Relaxed structures: Mg3NiIn3Ge2

Films of Mg3NiIn3Ge2 with (10-10) faces were cut to different thicknesses. Each has the bulk's composition, and bare surfaces. Indices refer to the conventional cell of the ordered crystal (P-62m). The in-plane lattice was held at the bulk's, and all atoms relaxed.

Mg3NiIn3Ge2 (P-62m), relaxed in PBEsol:
{"group": "P-62m", "cell": {"a": 7.257, "c": 3.861}, "sites": [["Ge", "2d", "1/3", "2/3", 0.5], ["In", "3g", 0, 0.2494, 0.5], ["Mg", "3f", 0, 0.6121, 0], ["Ni", "1a", 0, 0, 0]]}

Mg3NiIn3Ge2 (P-62m), relaxed in r2SCAN+rVV10:
{"group": "P-62m", "cell": {"a": 7.176, "c": 3.934}, "sites": [["Ge", "2d", "1/3", "2/3", 0.5], ["In", "3g", 0, 0.2487, 0.5], ["Mg", "3f", 0, 0.6114, 0], ["Ni", "1a", 0, 0, 0]]}

The (10-10) surface of Mg3NiIn3Ge2 (P-62m), 6.3 Å film, relaxed in r2SCAN:
9
Lattice="7.1982 0 0 0 3.9571 0 0 0 17.8587" pbc="T T F"
Ge 0.059 1.979 6.563
Mg 2.023 0 6.719
In 4.591 1.979 7.352
Ni 3.645 0 8.929
Mg 6.506 0 8.929
In 1.698 1.979 8.929
In 4.591 1.979 10.507
Mg 2.023 0 11.139
Ge 0.059 1.979 11.296

The (10-10) surface of Mg3NiIn3Ge2 (P-62m), 6.3 Å film, relaxed in PBEsol:
9
Lattice="7.2549 0 0 0 3.8626 0 0 0 17.8587" pbc="T T F"
Ge 0.048 1.931 6.582
Mg 2.069 0 6.7
In 4.617 1.931 7.343
Ni 3.66 0 8.929
Mg 6.549 0 8.929
In 1.715 1.931 8.929
In 4.617 1.931 10.515
Mg 2.069 0 11.158
Ge 0.048 1.931 11.277

The (10-10) surface of Mg3NiIn3Ge2 (P-62m), 6.3 Å film, relaxed in r2SCAN+rVV10:
9
Lattice="7.1764 0 0 0 3.9335 0 0 0 17.8587" pbc="T T F"
Ge 0.055 1.967 6.573
Mg 2.024 0 6.708
In 4.573 1.967 7.355
Ni 3.629 0 8.929
Mg 6.489 0 8.929
In 1.695 1.967 8.929
In 4.573 1.967 10.504
Mg 2.024 0 11.15
Ge 0.055 1.967 11.286

The (10-10) surface of Mg3NiIn3Ge2 (P-62m), 12.5 Å film, relaxed in r2SCAN:
18
Lattice="7.1982 0 0 0 3.9571 0 0 0 24.126" pbc="T T F"
Mg 1.916 0 6.759
Ge 0.057 1.979 6.797
In 4.489 1.979 7.243
Mg 6.425 0 8.728
Ni 3.615 0 8.847
In 1.76 1.979 9.035
In 4.59 1.979 10.341
Ge 0.05 1.979 11.194
Mg 2.292 0 11.368
Mg 5.891 0 12.758
Ge 3.649 1.979 12.932
In 0.991 1.979 13.785
In 5.359 1.979 15.091
Ni 0.016 0 15.279
Mg 2.826 0 15.398
In 0.89 1.979 16.883
Ge 3.656 1.979 17.329
Mg 5.515 0 17.367

The (10-10) surface of Mg3NiIn3Ge2 (P-62m), 12.5 Å film, relaxed in PBEsol:
18
Lattice="7.2549 0 0 0 3.8626 0 0 0 24.126" pbc="T T F"
Mg 1.975 0 6.735
Ge 0.043 1.931 6.811
In 4.526 1.931 7.232
Mg 6.478 0 8.791
Ni 3.638 0 8.861
In 1.782 1.931 9.023
In 4.614 1.931 10.36
Ge 0.043 1.931 11.164
Mg 2.293 0 11.368
Mg 5.92 0 12.758
Ge 3.671 1.931 12.962
In 0.987 1.931 13.766
In 5.409 1.931 15.103
Ni 0.01 0 15.265
Mg 2.851 0 15.335
In 0.898 1.931 16.894
Ge 3.671 1.931 17.315
Mg 5.603 0 17.391

The (10-10) surface of Mg3NiIn3Ge2 (P-62m), 12.5 Å film, relaxed in r2SCAN+rVV10:
18
Lattice="7.1764 0 0 0 3.9335 0 0 0 24.126" pbc="T T F"
Mg 1.919 0 6.761
Ge 0.055 1.967 6.812
In 4.484 1.967 7.264
Mg 6.417 0 8.769
Ni 3.603 0 8.863
In 1.758 1.967 9.04
In 4.567 1.967 10.356
Ge 0.043 1.967 11.186
Mg 2.272 0 11.374
Mg 5.86 0 12.752
Ge 3.632 1.967 12.94
In 0.979 1.967 13.77
In 5.346 1.967 15.086
Ni 0.015 0 15.263
Mg 2.828 0 15.357
In 0.896 1.967 16.862
Ge 3.643 1.967 17.314
Mg 5.508 0 17.365

The (10-10) surface of Mg3NiIn3Ge2 (P-62m), 18.8 Å film, relaxed in r2SCAN:
27
Lattice="7.1982 0 0 0 3.9571 0 0 0 30.3933" pbc="T T F"
Mg 1.919 0 6.743
Ge 0.043 1.979 6.767
In 4.515 1.979 7.26
Mg 6.439 0 8.807
Ni 3.6 0 8.882
In 1.758 1.979 8.996
In 4.539 1.979 10.38
Ge 0.009 1.979 11.088
Mg 2.215 0 11.352
Mg 5.874 0 12.749
Ge 3.632 1.979 13.044
In 0.92 1.979 13.647
Ni 0.029 0 15.197
Mg 2.801 0 15.197
In 5.422 1.979 15.197
In 0.92 1.979 16.746
Ge 3.632 1.979 17.35
Mg 5.874 0 17.644
Mg 2.215 0 19.041
Ge 0.009 1.979 19.305
In 4.539 1.979 20.013
In 1.758 1.979 21.397
Ni 3.6 0 21.511
Mg 6.439 0 21.587
In 4.515 1.979 23.133
Ge 0.043 1.979 23.626
Mg 1.919 0 23.65

The (10-10) surface of Mg3NiIn3Ge2 (P-62m), 18.8 Å film, relaxed in PBEsol:
27
Lattice="7.2549 0 0 0 3.8626 0 0 0 30.3933" pbc="T T F"
Mg 2.006 0 6.686
Ge 0.029 1.931 6.756
In 4.518 1.931 7.182
Mg 6.461 0 8.781
Ni 3.625 0 8.883
In 1.778 1.931 8.97
In 4.585 1.931 10.364
Ge 0.013 1.931 11.059
Mg 2.271 0 11.345
Mg 5.882 0 12.751
Ge 3.658 1.931 13.051
In 0.921 1.931 13.635
Ni 0.024 0 15.197
Mg 2.821 0 15.197
In 5.464 1.931 15.197
In 0.921 1.931 16.758
Ge 3.658 1.931 17.342
Mg 5.882 0 17.642
Mg 2.271 0 19.049
Ge 0.013 1.931 19.334
In 4.585 1.931 20.029
In 1.778 1.931 21.423
Ni 3.625 0 21.51
Mg 6.461 0 21.612
In 4.518 1.931 23.212
Ge 0.029 1.931 23.637
Mg 2.006 0 23.708

The (10-10) surface of Mg3NiIn3Ge2 (P-62m), 18.8 Å film, relaxed in r2SCAN+rVV10:
27
Lattice="7.1764 0 0 0 3.9335 0 0 0 30.3933" pbc="T T F"
Mg 1.928 0 6.75
Ge 0.042 1.967 6.788
In 4.505 1.967 7.285
Mg 6.427 0 8.839
Ni 3.59 0 8.904
In 1.755 1.967 9.012
In 4.522 1.967 10.399
Ge 0.007 1.967 11.096
Mg 2.205 0 11.369
Mg 5.845 0 12.754
Ge 3.618 1.967 13.053
In 0.914 1.967 13.651
Ni 0.025 0 15.197
Mg 2.795 0 15.197
In 5.402 1.967 15.197
In 0.914 1.967 16.742
Ge 3.618 1.967 17.34
Mg 5.845 0 17.639
Mg 2.205 0 19.024
Ge 0.007 1.967 19.297
In 4.522 1.967 19.994
In 1.755 1.967 21.382
Ni 3.59 0 21.489
Mg 6.427 0 21.555
In 4.505 1.967 23.109
Mg 1.928 0 23.643
Ge 0.042 1.967 23.605
